Relaxed crystal structures

Pt13B2 (P-1), relaxed in LDA:
{"group": "P-1", "cell": {"a": 5.215, "b": 6.138, "c": 7.127, "alpha": 97.62, "beta": 92.97, "gamma": 102.93}, "sites": [["Pt", "1a", 0, 0, 0], ["Pt", "2i", 0.0767, 0.387, 0.8467], ["Pt", "2i", 0.1621, 0.7653, 0.6899], ["Pt", "2i", 0.2298, 0.1559, 0.5503], ["Pt", "2i", 0.3074, 0.5454, 0.3837], ["Pt", "2i", 0.3857, 0.9195, 0.2324], ["Pt", "2i", 0.4729, 0.3107, 0.0684], ["B", "2i", 0.2163, 0.2, 0.2662]]}
